Relaxed structures: Fm-3m ScAs(100) on Pm-3m VIr3(100)

1 cell of ScAs(100) on 1 of VIr3(100), with [01-1] along [010]; the film is strained by −1.8% and −1.8% in the plane and +0.9% along its normal. The learned potential PET-MAD placed the film on the substrate, for up to three pairs of terminations. DFT then relaxed up to 6 Å on each side of the interface, with the rest of the substrate held and the rest of the film rigid, and the same atoms of each slab alone.

The interface (5 As, 12 Ir, 5 Sc and 4 V atoms), relaxed in r2SCAN+rVV10:
26
Lattice="3.7997 0 0 0 3.7997 0 0 0 40.32" pbc="T T F"
Ir 0.002 1.901 7.035
Ir 1.906 3.799 7.035
V 0.005 0 8.754
Ir 1.898 1.899 8.819
Ir 1.899 0.001 10.742
Ir 0 1.9 10.742
V 0 0 12.619
Ir 1.9 1.9 12.619
Ir 1.9 0 14.518
Ir 0 1.9 14.518
V 0.001 0 16.341
Ir 1.9 1.9 16.422
Ir 1.9 0.001 18.328
Ir 0 1.901 18.362
V 0 0.001 20.073
Ir 1.9 1.901 20.258
As 0 1.901 21.968
Sc 1.9 0.002 22.437
As 1.9 0.003 25.057
Sc 0 1.903 25.082
Sc 1.9 0.004 27.794
As 0 1.903 27.794
As 1.9 0.005 30.53
Sc 0.003 1.907 30.55
Sc 1.9 0.008 33.187
As 0.003 1.906 33.381

The strained slab of Fm-3m ScAs(100) alone (5 As and 5 Sc atoms), relaxed in r2SCAN+rVV10:
10
Lattice="3.7997 0 0 0 3.7997 0 0 0 25.6" pbc="T T F"
As 0.003 1.913 7.204
Sc 1.903 0.012 7.399
Sc 0.003 1.911 10.021
As 1.903 0.011 10.068
Sc 1.902 0.01 12.797
As 0.003 1.91 12.797
As 1.902 0.011 15.533
Sc 0.005 1.913 15.553
Sc 1.902 0.015 18.19
As 0.005 1.912 18.384

The interface (5 As, 12 Ir, 5 Sc and 4 V atoms), relaxed in r2SCAN+rVV10:
26
Lattice="3.7997 0 0 0 3.7997 0 0 0 40.32" pbc="T T F"
Ir 1.901 1.896 7.027
V 0.007 3.798 7.137
Ir 0.001 1.897 8.9
Ir 1.9 3.798 8.9
Ir 1.898 1.898 10.822
V 0.003 3.798 10.905
Ir 1.9 0 12.735
Ir 0 1.9 12.735
V 0 0 14.634
Ir 1.9 1.9 14.634
Ir 1.9 0 16.52
Ir 0 1.9 16.519
V 0 0 18.43
Ir 1.9 1.901 18.452
Ir 1.9 0.001 20.271
Ir 0 1.901 20.271
As 1.9 1.901 22.094
Sc 0.001 0.001 22.427
As 0.001 0.002 25.062
Sc 1.901 1.902 25.08
Sc 0.001 0.002 27.797
As 1.901 1.902 27.797
As 0.001 0.004 30.533
Sc 1.904 1.906 30.554
Sc 0.001 0.007 33.191
As 1.903 1.905 33.384
